Relaxed point defects in Mg3TeSe2 (Cc)

Each is one defect in a periodic cell, named by the atoms that it adds and removes. Nearby atoms may have rearranged, and its site needn't be the most stable one. Unless it was free, the lattice is the bulk crystal's, which may come from another functional.

Ga in place of one Mg atom (GaMg47Se32Te16, charge +1), relaxed in r2SCAN+rVV10:
96
Lattice="4.9227 0 -14.0673 -14.9228 0 0.0028 -7.4614 12.9393 0.0014" pbc="T T T"
Mg -2.548 1.058 -14.058
Ga -9.857 5.307 -13.963
Mg -2.362 9.85 -14.048
Mg -2.394 5.239 -13.911
Mg -13.564 11.705 -13.909
Mg -6.098 11.724 -13.908
Se -11.062 3.311 -13.178
Se -7.534 5.393 -13.173
Te -11.092 7.492 -13.163
Te -7.398 1.104 -13.132
Te 0.091 1.135 -13.145
Se -3.708 3.172 -13.127
Se 0.05 5.399 -13.118
Te -3.697 7.574 -13.15
Se -14.855 9.622 -13.117
Se -7.412 9.648 -13.117
Se -11.12 11.837 -13.123
Se -3.654 11.906 -13.132
Mg -11.022 3.129 -10.519
Mg -3.594 3.085 -10.537
Mg -7.543 5.4 -10.526
Mg -0.071 5.401 -10.537
Mg -14.783 9.551 -10.524
Mg -7.304 9.576 -10.526
Mg -11.234 11.864 -10.538
Mg -3.773 11.885 -10.548
Mg -7.321 1.207 -10.375
Mg 0.133 1.233 -10.385
Mg -11.046 7.659 -10.35
Mg -3.61 7.696 -10.391
Te -4.917 5.356 -9.653
Se -4.883 1.057 -9.609
Se 2.586 1.1 -9.638
Se -8.628 3.282 -9.601
Se -1.188 3.292 -9.6
Te -12.374 5.354 -9.621
Se -8.611 7.545 -9.613
Se -1.172 7.534 -9.606
Se -12.359 9.732 -9.625
Se -4.899 9.773 -9.61
Te -16.084 11.819 -9.625
Te -8.619 11.834 -9.63
Mg -12.466 1.081 -7.041
Mg -5.009 1.057 -7.029
Mg -8.536 3.372 -7.006
Mg -1.092 3.37 -7.014
Mg -16.212 7.537 -7.026
Mg -8.724 7.539 -7.023
Mg -12.276 9.833 -7.022
Mg -4.813 9.856 -7.023
Mg -12.283 5.242 -6.863
Mg -4.827 5.244 -6.881
Mg -16.02 11.716 -6.87
Mg -8.556 11.715 -6.877
Te -9.855 1.113 -6.112
Te -2.394 1.106 -6.114
Se -13.606 3.191 -6.069
Se -6.126 3.175 -6.088
Se -9.843 5.403 -6.105
Se -2.38 5.399 -6.073
Te -13.597 7.56 -6.094
Te -6.109 7.583 -6.116
Se -17.329 9.649 -6.089
Se -9.867 9.644 -6.095
Se -13.579 11.857 -6.098
Se -6.115 11.885 -6.105
Mg -13.482 3.05 -3.497
Mg -6.049 3.089 -3.503
Mg -9.95 5.403 -3.532
Mg -2.55 5.404 -3.506
Mg -17.25 9.577 -3.512
Mg -9.768 9.569 -3.509
Mg -13.703 11.876 -3.52
Mg -6.237 11.865 -3.528
Mg -9.781 1.214 -3.362
Mg -2.341 1.205 -3.368
Mg -13.496 7.739 -3.356
Mg -6.064 7.696 -3.364
Se -7.347 1.065 -2.569
Se 0.103 1.067 -2.589
Se -11.092 3.298 -2.583
Se -3.628 3.286 -2.573
Te -7.346 5.359 -2.593
Se -11.076 7.53 -2.585
Se -3.614 7.543 -2.576
Se -14.841 9.76 -2.57
Se -7.364 9.762 -2.567
Te -18.552 11.834 -2.588
Te -11.094 11.817 -2.589
Te -14.803 5.359 -2.514
Mg -14.904 1.075 -0.024
Mg -11.032 3.342 -0.014
Mg -3.564 3.408 -0.005
Mg -18.703 7.506 -0.015
Mg -11.223 7.559 -0.024
Mg -14.715 9.851 -0.003

Ga in place of one Mg atom (GaMg23Se16Te8, charge -1), relaxed in HSE06:
48
Lattice="-6.1921 6.4696 7.0344 -6.1921 -6.4696 7.0344 8.7307 6.4696 7.0316" pbc="T T T"
Mg -1.25 -1.056 3.504
Mg -1.027 3.1 3.492
Se -2.362 1.087 4.41
Se 1.39 3.234 4.501
Mg -2.423 1.078 6.984
Mg -5.989 3.388 7.004
Mg 1.485 3.383 7.069
Mg -2.286 5.271 7.171
Mg 5.194 5.259 7.176
Se -3.448 -1.04 7.913
Se -3.582 3.188 7.944
Te 0.173 1.127 7.96
Se 3.885 3.197 7.989
Se 0.148 5.404 7.961
Se 7.644 5.414 7.953
Ga -6.047 -1.176 8.75
Mg -3.755 -1.095 10.494
Mg -3.503 3.092 10.535
Mg -7.255 1.241 10.627
Mg 3.889 3.214 10.6
Mg 0.169 5.397 10.569
Mg 0.214 9.573 10.564
Mg 0.198 1.205 10.712
Mg 3.877 7.57 10.721
Mg -3.506 7.669 10.688
Te -8.549 -1.097 11.448
Te -4.823 5.349 11.446
Te -1.118 -1.116 11.467
Se -4.814 1.086 11.477
Se 2.652 1.077 11.452
Se -8.565 3.291 11.456
Se -1.1 3.299 11.45
Se -1.073 7.52 11.459
Se 2.642 9.745 11.451
Te 2.632 5.357 11.712
Mg 2.541 1.098 14.031
Mg -8.442 3.397 14.036
Mg -1.037 3.361 14.038
Mg -1.229 7.549 14.04
Mg -4.914 1.06 14.055
Mg -4.768 5.255 14.203
Te 1.381 7.622 14.887
Te -9.768 1.135 14.968
Te -2.319 1.103 14.983
Se 1.331 3.14 14.958
Se -6.04 3.17 15.004
Se -2.325 5.4 14.976
Mg -2.433 5.403 17.562

Ga in place of one Mg atom (GaMg23Se16Te8, atomic moments summing to 0.6 μB), relaxed in HSE06:
48
Lattice="-6.1921 6.4696 7.0344 -6.1921 -6.4696 7.0344 8.7307 6.4696 7.0316" pbc="T T T"
Mg -1.225 -1.064 3.539
Mg -1.051 3.103 3.546
Se -2.343 1.072 4.471
Se 1.364 3.299 4.468
Mg -2.418 1.093 7.049
Mg -6.199 -5.401 7.053
Mg -5.999 3.374 7.057
Mg 1.461 3.391 7.058
Ga -6.004 -1.214 7.226
Mg 5.195 5.247 7.206
Mg -2.305 5.262 7.201
Se -3.487 -1.046 7.996
Te 0.178 1.128 7.975
Se -3.594 3.182 7.989
Se 3.865 3.195 8.001
Se 0.135 5.4 7.986
Se 7.631 5.395 7.992
Mg -3.678 -1.062 10.57
Mg -3.511 3.098 10.575
Mg 3.957 3.105 10.588
Mg 0.02 5.409 10.567
Mg 0.227 9.568 10.581
Mg -7.253 1.218 10.717
Mg 0.213 1.223 10.722
Mg -3.527 7.695 10.714
Mg 3.952 7.703 10.718
Te -8.55 -1.105 11.487
Te -1.071 -1.108 11.495
Se -4.814 1.069 11.498
Se 2.651 1.08 11.507
Se -8.552 3.292 11.508
Se -1.102 3.289 11.502
Te -4.81 5.362 11.491
Te 2.637 5.376 11.496
Se -1.089 7.547 11.502
Se 2.638 9.764 11.505
Mg -4.928 1.053 14.082
Mg -8.438 3.372 14.096
Mg -1.052 3.36 14.088
Mg -1.228 7.541 14.079
Mg -4.758 5.253 14.239
Te -9.78 1.128 15.002
Te -2.325 1.088 15.008
Se 1.337 3.142 15.028
Se -6.037 3.17 15.029
Se -2.322 5.4 15.023
Te 1.385 7.599 14.991
Mg -2.429 5.412 17.602

Sc in place of one Mg atom (Mg23ScSe16Te8, charge -1), relaxed in r2SCAN+rVV10:
48
Lattice="-6.1921 6.4696 7.0344 -6.1921 -6.4696 7.0344 8.7307 6.4696 7.0316" pbc="T T T"
Mg -1.287 -1.019 3.561
Mg -0.996 3.079 3.711
Se -2.399 1.081 4.542
Se 1.407 3.276 4.556
Mg -6.035 3.395 6.983
Mg -2.313 -3.099 7.058
Mg -2.35 1.086 7.144
Mg 1.454 3.33 7.145
Mg 5.137 5.327 7.096
Mg -6.006 -1.15 7.221
Mg -2.35 5.31 7.228
Se -3.649 3.196 7.914
Se 3.916 3.176 7.924
Se 0.123 5.424 7.922
Se -3.574 -1.04 7.981
Se 7.564 5.387 7.996
Te 0.209 1.11 8.201
Mg 4.005 3.084 10.483
Mg -3.665 3.172 10.488
Mg -0.014 5.434 10.488
Mg 0.203 9.575 10.512
Mg -3.746 -1.075 10.561
Mg -7.282 1.221 10.691
Mg -3.523 7.707 10.659
Mg 3.888 7.636 10.756
Se 2.862 0.956 11.298
Mg 0.227 1.332 11.271
Se -1.299 3.427 11.292
Te -1.138 -1.144 11.404
Se -1.085 7.562 11.45
Se 2.615 9.758 11.443
Te -8.517 -1.114 11.509
Se -4.846 1.09 11.457
Se -8.552 3.306 11.496
Te 2.593 5.27 11.49
Te -4.891 5.435 11.501
Sc 2.107 1.187 13.823
Mg -0.709 2.963 13.788
Mg -4.952 1.084 14.039
Mg -1.243 7.45 14.041
Mg -4.703 5.293 14.27
Se -2.191 5.19 14.84
Te -9.925 1.149 14.944
Te -2.39 1.09 15.046
Se -6.079 3.198 14.967
Te 1.382 7.627 14.965
Se 1.481 3.321 15.236
Mg -2.301 5.269 17.392

Sc in place of one Mg atom (Mg23ScSe16Te8, charge -3), loosely relaxed in r2SCAN+rVV10:
48
Lattice="-6.1921 6.4696 7.0344 -6.1921 -6.4696 7.0344 8.7307 6.4696 7.0316" pbc="T T T"
Mg -0.894 -0.541 3.268
Se -2.363 1.283 4.384
Se 1.502 3.164 4.819
Mg -2.333 1.137 6.931
Mg -5.999 3.3 6.965
Mg -2.174 5.186 7.057
Mg 5.155 5.184 7.12
Mg 1.561 3.326 7.319
Mg -6.028 -5.398 7.605
Mg -5.945 -1.391 7.726
Se -3.334 -0.992 7.783
Se -3.574 3.193 7.915
Te 0.186 1.097 8.128
Se 3.96 3.141 8.134
Se 0.179 5.348 8.077
Sc -6.78 -3.41 10.163
Mg -4.316 -1.293 10.248
Mg -4.044 7.634 10.368
Mg -3.512 2.957 10.507
Mg -7.298 1.301 10.645
Mg 0.077 9.564 10.613
Mg 4.017 3.116 10.745
Mg 0.03 5.429 10.677
Mg 3.892 7.611 10.764
Mg 0.275 1.092 10.921
Te -8.455 -1.165 11.348
Se -8.411 3.529 11.308
Te -1.321 -1.135 11.433
Se -1.13 3.222 11.433
Se -1.285 7.519 11.421
Se 2.575 9.743 11.421
Se -4.871 1.012 11.479
Te -4.714 5.194 11.559
Se 2.731 1.048 11.677
Te 2.624 5.333 11.696
Mg -8.256 3.517 13.859
Mg -1.28 3.314 13.997
Mg -1.22 7.539 13.994
Mg -4.991 1.008 14.053
Mg -4.73 5.279 14.296
Te -9.425 1.153 14.729
Se 1.11 3.088 14.675
Se 1.414 11.769 14.836
Te 1.398 7.563 14.913
Te -2.399 1 15.024
Se -5.967 3.175 15.044
Se -2.307 5.421 15.056
Mg -2.399 5.43 17.667

Sc in place of one Mg atom (Mg23ScSe16Te8, charge -2, atomic moments summing to 0.5 μB), loosely relaxed in r2SCAN+rVV10:
48
Lattice="-6.1921 6.4696 7.0344 -6.1921 -6.4696 7.0344 8.7307 6.4696 7.0316" pbc="T T T"
Mg -1.208 -0.935 3.462
Se -2.285 1.244 4.316
Se 1.555 3.233 4.781
Mg -2.325 1.199 6.876
Mg -6 3.384 6.994
Mg 5.173 5.248 7.115
Mg -6.167 -5.382 7.153
Mg -2.265 5.307 7.154
Mg 1.539 3.419 7.288
Mg -5.912 -1.292 7.724
Se -3.309 -0.933 7.764
Se -3.581 3.227 7.913
Se 7.613 5.388 7.909
Te 0.192 1.156 8.054
Se 3.946 3.209 8.106
Se 0.138 5.43 8.067
Sc -6.757 -3.279 10.174
Mg -4.254 -1.183 10.241
Mg -3.526 3.058 10.499
Mg -7.216 1.169 10.616
Mg 0.14 9.623 10.599
Mg 3.975 3.137 10.695
Mg 0.11 5.433 10.664
Mg -3.642 7.695 10.652
Mg 0.186 1.138 10.814
Mg 3.943 7.658 10.764
Te -8.508 -1.152 11.436
Te -1.301 -1.112 11.421
Se -8.47 3.318 11.4
Se -1.134 3.286 11.421
Se 2.603 9.775 11.446
Se -4.816 1.089 11.505
Se 2.664 1.051 11.544
Te -4.808 5.315 11.468
Se -1.148 7.545 11.473
Te 2.684 5.367 11.698
Mg -1.232 3.344 13.985
Mg -8.343 3.465 13.961
Mg -4.957 1.058 14.068
Mg -1.223 7.577 14.051
Mg -4.777 5.3 14.23
Se 1.172 3.138 14.673
Te -9.68 1.209 14.92
Te 1.394 7.632 14.904
Te -2.375 1.054 15.03
Se -6.004 3.196 15.033
Se -2.339 5.435 15.004
Mg -2.402 5.418 17.599

Sc in place of one Mg atom (Mg23ScSe16Te8, atomic moments summing to 0.5 μB), loosely relaxed in r2SCAN+rVV10:
48
Lattice="-6.1921 6.4696 7.0344 -6.1921 -6.4696 7.0344 8.7307 6.4696 7.0316" pbc="T T T"
Mg -1.25 -1.046 3.587
Mg -1.018 3.102 3.636
Se -2.367 1.083 4.499
Se 1.391 3.297 4.498
Mg -6.002 3.34 7.018
Mg -2.297 -3.084 7.059
Mg -2.431 1.09 7.086
Mg 1.42 3.361 7.085
Mg -6.008 -1.18 7.202
Mg 5.11 5.24 7.154
Mg -2.344 5.314 7.203
Se 3.85 3.156 7.947
Se -3.582 -1.045 7.983
Se -3.613 3.209 7.964
Se 7.542 5.307 8.021
Se 0.111 5.423 7.952
Te 0.157 1.11 8.065
Mg -3.538 3.124 10.545
Mg 4.009 3.11 10.511
Mg 0.019 5.422 10.524
Mg 0.222 9.566 10.536
Mg -3.707 -1.054 10.561
Mg -7.244 1.235 10.691
Mg -3.533 7.714 10.658
Mg 3.926 7.659 10.725
Mg 0.244 1.244 10.892
Se 2.774 1.005 11.319
Se -1.137 3.332 11.437
Se -1.097 7.552 11.445
Te -8.521 -1.093 11.487
Te -1.093 -1.126 11.454
Se -4.812 1.089 11.478
Se -8.544 3.294 11.506
Te 2.629 5.315 11.476
Te -4.824 5.394 11.474
Se 2.633 9.75 11.471
Sc 2.172 1.064 13.897
Mg -0.949 3.269 14
Mg -1.233 7.502 14.029
Mg -4.943 1.074 14.056
Mg -4.756 5.268 14.234
Te -9.923 1.164 14.932
Se -2.284 5.322 14.919
Te -2.341 1.093 15.006
Se -6.075 3.184 14.991
Te 1.382 7.591 14.97
Se 1.386 3.277 15.125
Mg -2.343 5.305 17.476

Sc in place of one Mg atom (Mg23ScSe16Te8, charge +1), loosely relaxed in r2SCAN+rVV10:
48
Lattice="-6.1921 6.4696 7.0344 -6.1921 -6.4696 7.0344 8.7307 6.4696 7.0316" pbc="T T T"
Mg -1.225 -1.11 3.504
Sc -1.028 3.08 3.512
Se -2.369 1.066 4.466
Se 1.387 3.298 4.456
Mg -2.468 1.072 7.094
Mg -6.016 3.38 7.055
Mg 1.462 3.383 7.1
Mg -5.999 -1.166 7.169
Mg -2.282 5.237 7.232
Mg 5.168 5.245 7.183
Te 0.151 1.114 7.947
Se -3.576 -1.08 7.965
Se -3.608 3.183 7.979
Se 3.869 3.18 7.97
Se 0.154 5.412 7.966
Se 7.602 5.404 7.972
Mg -3.667 -1.013 10.533
Mg 3.958 3.093 10.549
Mg 0.03 5.412 10.546
Mg -3.502 3.101 10.566
Mg 0.222 9.565 10.556
Mg 0.208 1.22 10.702
Mg -7.223 1.261 10.693
Mg -3.489 7.649 10.675
Mg 3.882 7.698 10.695
Te -8.554 -1.118 11.469
Te -1.084 -1.114 11.47
Se -4.809 1.078 11.494
Se 2.653 1.074 11.479
Se -8.566 3.284 11.498
Se -1.09 3.295 11.478
Te 2.645 5.35 11.464
Te -4.822 5.363 11.471
Se -1.077 7.544 11.485
Se 2.624 9.767 11.505
Mg 2.548 1.025 14.041
Mg -1.062 3.384 14.046
Mg -4.917 1.075 14.073
Mg -8.44 3.379 14.078
Mg -1.209 7.539 14.057
Mg -4.75 5.244 14.225
Te -9.772 1.116 14.96
Te -2.302 1.112 14.99
Se -6.047 3.179 15.011
Se 1.402 3.19 14.983
Se -2.313 5.407 15.002
Te 1.4 7.589 14.988
Mg -2.484 5.399 17.562

Sc in place of one Mg atom (Mg23ScSe16Te8, charge +1), loosely relaxed in HSE06:
48
Lattice="-6.1921 6.4696 7.0344 -6.1921 -6.4696 7.0344 8.7307 6.4696 7.0316" pbc="T T T"
Mg -1.221 -1.106 3.506
Sc -1.032 3.084 3.518
Se 1.364 3.296 4.45
Se -2.358 1.083 4.457
Mg -2.464 1.074 7.089
Mg -6.019 3.374 7.056
Mg 1.457 3.377 7.096
Mg -6 -1.167 7.168
Mg -2.282 5.239 7.225
Mg 5.168 5.25 7.179
Te 0.149 1.111 7.944
Se -3.576 -1.076 7.966
Se -3.607 3.185 7.979
Se 3.867 3.184 7.971
Se 0.154 5.411 7.964
Se 7.604 5.407 7.971
Mg -3.667 -1.019 10.537
Mg 0.034 5.409 10.549
Mg -3.508 3.107 10.569
Mg 3.956 3.096 10.553
Mg 0.217 9.571 10.559
Mg 0.207 1.218 10.696
Mg -7.225 1.252 10.691
Mg -3.495 7.651 10.675
Mg 3.887 7.696 10.691
Te -8.539 -1.139 11.459
Te -1.082 -1.108 11.469
Se -4.809 1.075 11.493
Se 2.653 1.07 11.48
Se -8.562 3.283 11.498
Se -1.094 3.292 11.481
Te -4.822 5.369 11.47
Te 2.647 5.353 11.464
Se -1.08 7.543 11.483
Se 2.625 9.764 11.504
Mg 2.551 1.031 14.045
Mg -4.914 1.078 14.075
Mg -8.447 3.373 14.081
Mg -1.06 3.377 14.052
Mg -1.205 7.542 14.059
Mg -4.752 5.25 14.219
Te -9.774 1.112 14.966
Te -2.303 1.111 14.99
Se -6.05 3.185 15.011
Se 1.403 3.192 15.007
Se -2.311 5.406 15
Te 1.403 7.583 14.99
Mg -2.474 5.395 17.563

Sc in place of one Mg atom (Mg23ScSe16Te8, atomic moments summing to 0.7 μB), relaxed in HSE06:
48
Lattice="-6.1921 6.4696 7.0344 -6.1921 -6.4696 7.0344 8.7307 6.4696 7.0316" pbc="T T T"
Sc -1.033 2.998 3.446
Mg -1.235 -1.111 3.529
Se -2.412 0.964 4.518
Se 1.444 3.292 4.511
Mg -6.014 3.389 7.047
Mg -6.005 -1.168 7.144
Mg -2.484 1.054 7.094
Mg 1.484 3.393 7.08
Mg -2.289 5.264 7.175
Mg 5.178 5.261 7.186
Se -3.592 -1.088 8.005
Te 0.145 1.129 7.951
Se -3.605 3.198 7.967
Se 3.894 3.186 7.988
Se 0.148 5.414 7.964
Se 7.613 5.419 7.981
Mg 0.033 5.406 10.539
Mg -3.679 -1.055 10.589
Mg -3.529 3.114 10.551
Mg 3.969 3.095 10.567
Mg 0.228 9.577 10.563
Mg -7.246 1.209 10.718
Mg 0.208 1.228 10.695
Mg -3.487 7.693 10.721
Mg 3.914 7.693 10.698
Te 2.647 5.358 11.438
Te -8.545 -1.112 11.464
Te -1.064 -1.101 11.476
Se -4.806 1.083 11.495
Se 2.649 1.072 11.462
Se -8.557 3.268 11.513
Se -1.115 3.295 11.455
Te -4.825 5.374 11.471
Se -1.05 7.541 11.492
Se 2.634 9.767 11.494
Mg 2.549 1.056 14.028
Mg -1.057 3.39 14.027
Mg -4.922 1.078 14.073
Mg -8.471 3.367 14.097
Mg -1.186 7.54 14.069
Mg -4.763 5.267 14.221
Se 1.388 3.208 14.845
Te -9.787 1.112 15.001
Te -2.307 1.121 14.986
Se -6.057 3.191 15.012
Se -2.322 5.413 14.996
Te 1.421 7.6 14.993
Mg -2.421 5.405 17.58

Sc in place of one Mg atom (Mg23ScSe16Te8, charge -1), loosely relaxed in HSE06:
48
Lattice="-6.1921 6.4696 7.0344 -6.1921 -6.4696 7.0344 8.7307 6.4696 7.0316" pbc="T T T"
Mg -1.278 -1 3.516
Se -2.221 1.292 4.298
Se 1.481 3.155 4.672
Mg -2.332 1.168 6.869
Mg -6.003 3.4 7.011
Mg 5.175 5.254 7.101
Mg 1.503 3.388 7.216
Mg -2.307 5.305 7.252
Mg -5.933 -1.249 7.731
Se -3.351 -0.954 7.794
Se -3.583 3.192 7.931
Te 0.185 1.123 8.009
Se 0.136 5.419 8.036
Se 7.609 5.404 7.952
Se 3.914 3.217 8.059
Sc -6.893 -2.967 10.299
Mg -4.238 -1.15 10.271
Mg -3.509 3.076 10.524
Mg -7.161 1.14 10.599
Mg 0.176 5.397 10.643
Mg 0.164 9.646 10.6
Mg 3.967 3.165 10.654
Mg -3.474 7.625 10.72
Mg 0.129 1.118 10.759
Mg 3.985 7.645 10.769
Te -1.335 -1.126 11.412
Se 2.627 1.066 11.441
Se -8.487 3.258 11.424
Se -1.104 3.285 11.442
Te -4.835 5.334 11.437
Te -8.594 -1.071 11.514
Se -4.783 1.098 11.532
Se -1.044 7.525 11.489
Se 2.625 9.75 11.458
Te 2.71 5.376 11.739
Mg 2.534 1.023 14.005
Mg -1.15 3.318 14.013
Mg -8.396 3.425 13.993
Mg -4.925 1.066 14.094
Mg -1.226 7.572 14.068
Mg -4.778 5.265 14.197
Se 1.261 3.082 14.814
Te 1.387 7.642 14.899
Te -2.341 1.058 15.043
Te -9.79 1.203 14.994
Se -6.034 3.184 15.032
Se -2.328 5.404 14.976
Mg -2.467 5.397 17.554

Sc in place of one Mg atom (Mg23ScSe16Te8, charge -3), loosely relaxed in HSE06:
48
Lattice="-6.1921 6.4696 7.0344 -6.1921 -6.4696 7.0344 8.7307 6.4696 7.0316" pbc="T T T"
Mg -0.899 -0.53 3.282
Se -2.359 1.312 4.375
Se 1.482 3.173 4.825
Mg -2.328 1.145 6.921
Mg -6.006 3.295 6.963
Mg -2.175 5.189 7.043
Mg 5.161 5.184 7.103
Mg 1.561 3.325 7.326
Mg -6.034 -5.385 7.625
Mg -5.94 -1.396 7.745
Se -3.324 -0.985 7.783
Se -3.575 3.195 7.916
Te 0.182 1.093 8.127
Se 3.97 3.142 8.133
Se 0.174 5.352 8.076
Sc -6.781 -3.397 10.159
Mg -4.33 -1.301 10.239
Mg -4.079 7.647 10.364
Mg -3.513 2.958 10.51
Mg -7.303 1.28 10.649
Mg 0.08 9.563 10.627
Mg 0.046 5.434 10.684
Mg 4.014 3.121 10.75
Mg 3.895 7.599 10.763
Mg 0.278 1.081 10.917
Te -8.43 -1.202 11.321
Se -8.408 3.516 11.302
Te -1.331 -1.131 11.413
Se -1.122 3.22 11.424
Se -1.287 7.516 11.411
Se 2.591 9.74 11.414
Se -4.871 1.006 11.475
Te -4.714 5.199 11.55
Se 2.73 1.051 11.683
Te 2.628 5.333 11.727
Mg -8.262 3.509 13.856
Mg -1.288 3.312 13.992
Mg -1.209 7.541 13.984
Mg -4.986 1.011 14.052
Mg -4.732 5.276 14.29
Te -9.429 1.151 14.742
Se 1.098 3.099 14.687
Te 1.403 7.548 14.922
Se 1.418 11.771 14.851
Te -2.395 0.995 15.02
Se -5.975 3.174 15.054
Se -2.306 5.426 15.056
Mg -2.387 5.436 17.672

Sc in place of one Mg atom (Mg23ScSe16Te8, charge -2, atomic moments summing to 0.4 μB), relaxed in HSE06:
48
Lattice="-6.1921 6.4696 7.0344 -6.1921 -6.4696 7.0344 8.7307 6.4696 7.0316" pbc="T T T"
Mg -1.217 -0.929 3.476
Se -2.271 1.274 4.301
Se 1.532 3.225 4.784
Mg -2.315 1.202 6.863
Mg -6.007 3.382 6.994
Mg -6.165 -5.379 7.149
Mg -2.267 5.305 7.139
Mg 5.178 5.252 7.102
Mg 1.539 3.411 7.291
Mg -5.91 -1.303 7.744
Se -3.304 -0.924 7.763
Se -3.581 3.224 7.908
Se 7.615 5.392 7.926
Te 0.19 1.154 8.057
Se 3.955 3.213 8.107
Se 0.137 5.429 8.061
Sc -6.766 -3.247 10.179
Mg -4.272 -1.199 10.233
Mg -3.533 3.062 10.499
Mg -7.223 1.157 10.616
Mg 0.141 9.636 10.607
Mg 3.969 3.156 10.701
Mg 0.119 5.429 10.663
Mg -3.641 7.701 10.651
Mg 0.186 1.13 10.819
Mg 3.953 7.642 10.759
Te -8.494 -1.174 11.422
Te -1.317 -1.106 11.414
Se -8.47 3.314 11.4
Se -1.138 3.282 11.417
Se 2.615 9.76 11.442
Se -4.815 1.082 11.497
Se 2.669 1.057 11.536
Te -4.813 5.327 11.462
Se -1.137 7.544 11.467
Te 2.675 5.38 11.727
Mg -1.232 3.339 13.987
Mg -8.35 3.463 13.966
Mg -1.217 7.579 14.049
Mg -4.951 1.059 14.064
Mg -4.779 5.305 14.225
Se 1.166 3.131 14.694
Te -9.686 1.204 14.927
Te 1.401 7.618 14.901
Te -2.37 1.051 15.026
Se -6.004 3.197 15.035
Se -2.34 5.436 15.005
Mg -2.394 5.415 17.607

Mn in place of one Mg atom (Mg23MnSe16Te8, charge +3, atomic moments summing to 3.7 μB), loosely relaxed in r2SCAN+rVV10:
48
Lattice="-6.1921 6.4696 7.0344 -6.1921 -6.4696 7.0344 8.7307 6.4696 7.0316" pbc="T T T"
Mg -1.273 -1.043 3.485
Mg -1.013 3.115 3.543
Se -2.346 1.098 4.423
Se 1.365 3.29 4.491
Mg -2.52 1.149 6.982
Mg -5.924 3.46 7.009
Mg 1.492 3.345 7.08
Mg 5.153 5.218 7.13
Mn -6.05 -1.253 7.221
Mg -2.203 5.233 7.219
Te 0.129 0.996 7.848
Se -3.739 -1.015 7.916
Se 7.577 5.367 7.94
Se 3.911 3.143 8.007
Se -3.577 3.224 8.021
Se 0.224 5.363 8.039
Mg 0.225 9.585 10.525
Mg -3.813 -1.035 10.595
Mg 3.983 3.034 10.587
Mg -3.496 3.106 10.607
Mg -0.033 5.4 10.588
Mg 0.213 1.223 10.695
Mg -3.448 7.775 10.738
Mg 3.966 7.797 10.72
Mg -7.23 1.201 10.776
Te -1.15 -1.089 11.353
Te -4.819 5.46 11.433
Te -8.541 -1.106 11.476
Se -4.815 1.114 11.523
Se 2.632 1.06 11.464
Se -8.548 3.293 11.454
Se -1.084 3.268 11.496
Se -1.026 7.564 11.508
Se 2.604 9.792 11.487
Te 2.674 5.414 11.612
Mg 2.538 0.985 14.033
Mg -8.52 3.344 14.036
Mg -4.957 1.054 14.1
Mg -1.004 3.316 14.072
Mg -1.231 7.482 14.051
Mg -4.681 5.139 14.254
Se 1.494 3.207 14.942
Te 1.556 7.502 14.9
Te -9.784 1.063 14.997
Te -2.325 1.055 15.008
Se -6.118 3.173 14.974
Se -2.256 5.349 15.01
Mg -2.426 5.403 17.589

Mn in place of one Mg atom (Mg23MnSe16Te8, charge +1, atomic moments summing to 3.8 μB), relaxed in r2SCAN+rVV10:
48
Lattice="-6.1921 6.4696 7.0344 -6.1921 -6.4696 7.0344 8.7307 6.4696 7.0316" pbc="T T T"
Mg -1.216 -1.067 3.5
Mg -1.011 3.1 3.519
Se -2.324 1.074 4.429
Se 1.373 3.286 4.463
Mg -6.17 -5.437 7.034
Mg -2.447 1.082 7.01
Mg -5.964 3.42 7.033
Mg 1.463 3.36 7.055
Mn -6.001 -1.231 7.215
Mg -2.246 5.239 7.196
Mg 5.165 5.236 7.177
Se -3.603 -1.089 7.898
Te 0.148 1.099 7.951
Se -3.578 3.178 7.966
Se 3.865 3.194 8.038
Se 0.188 5.39 8.017
Se 7.601 5.39 7.959
Mg -3.722 -1.079 10.528
Mg 0.206 9.577 10.546
Mg -3.497 3.096 10.554
Mg 3.968 3.058 10.62
Mg -0.054 5.411 10.588
Mg -7.217 1.179 10.7
Mg 0.195 1.211 10.7
Mg -3.523 7.688 10.7
Mg 3.977 7.781 10.741
Se -8.529 3.265 11.438
Te -8.537 -1.121 11.457
Te -1.118 -1.111 11.455
Se -4.797 1.065 11.476
Se 2.628 1.067 11.497
Se -1.102 3.271 11.518
Te -4.806 5.353 11.461
Se -1.094 7.567 11.509
Se 2.609 9.789 11.495
Te 2.628 5.422 11.555
Mg -8.442 3.334 14.036
Mg -4.935 1.062 14.068
Mg -1.024 3.366 14.098
Mg -1.257 7.534 14.077
Mg -4.75 5.241 14.212
Se 1.443 3.211 14.947
Te 1.446 7.53 14.874
Te -9.753 1.095 14.978
Te -2.326 1.077 15.032
Se -6.056 3.176 14.999
Se -2.316 5.39 15.017
Mg -2.435 5.418 17.589

Mn in place of one Mg atom (Mg23MnSe16Te8, charge -1, atomic moments summing to 4.1 μB), loosely relaxed in r2SCAN+rVV10:
48
Lattice="-6.1921 6.4696 7.0344 -6.1921 -6.4696 7.0344 8.7307 6.4696 7.0316" pbc="T T T"
Mg -1.269 -1.058 3.499
Mg -1.034 3.1 3.506
Se -2.357 1.083 4.454
Se 1.372 3.292 4.451
Mg -6.173 -5.396 7.017
Mg -2.484 1.046 7.041
Mg -6 3.384 7.037
Mg 1.473 3.352 7.033
Mg -2.285 5.246 7.19
Mg 5.174 5.249 7.19
Mn -6.039 -1.238 7.26
Te 0.142 1.105 7.946
Se -3.592 -1.081 7.953
Se -3.588 3.177 7.974
Se 3.87 3.179 7.978
Se 0.164 5.382 7.966
Se 7.613 5.409 7.955
Mg -3.717 -1.057 10.51
Mg 0.234 9.55 10.544
Mg -3.492 3.085 10.556
Mg 3.952 3.122 10.574
Mg 0.091 5.415 10.556
Mg -7.234 1.224 10.688
Mg 0.203 1.218 10.704
Mg -3.515 7.683 10.729
Mg 3.915 7.656 10.717
Te -8.534 -1.109 11.471
Te -1.09 -1.124 11.463
Se -4.804 1.074 11.499
Se 2.647 1.072 11.466
Se -8.551 3.284 11.48
Se -1.086 3.302 11.487
Te -4.835 5.345 11.452
Te 2.659 5.341 11.545
Se -1.073 7.534 11.485
Se 2.633 9.757 11.479
Mg -4.934 1.068 14.078
Mg -8.48 3.384 14.065
Mg -0.988 3.366 14.079
Mg -1.188 7.537 14.069
Mg -4.732 5.253 14.206
Te -9.756 1.11 15.003
Te -2.32 1.107 14.992
Se -6.056 3.191 14.995
Se 1.406 3.161 15.002
Se -2.297 5.393 15.009
Te 1.436 7.573 14.975
Mg -2.421 5.4 17.595
